Relaxed crystal structures

ZrCu4Al8 (I4/mmm), relaxed in PBE:
{"group": "I4/mmm", "cell": {"a": 8.704, "c": 5.101}, "sites": [["Zr", "2a", 0, 0, 0], ["Cu", "8f", 0.25, 0.25, 0.25], ["Al", "8i", 0.3451, 0, 0], ["Al", "8j", 0.284, 0.5, 0]]}

CaZn4Al8 (I4/mmm), relaxed in PBE:
{"group": "I4/mmm", "cell": {"a": 9.356, "c": 5.173}, "sites": [["Ca", "2a", 0, 0, 0], ["Zn", "8f", 0.25, 0.25, 0.25], ["Al", "8i", 0.3554, 0, 0], ["Al", "8j", 0.2825, 0.5, 0]]}
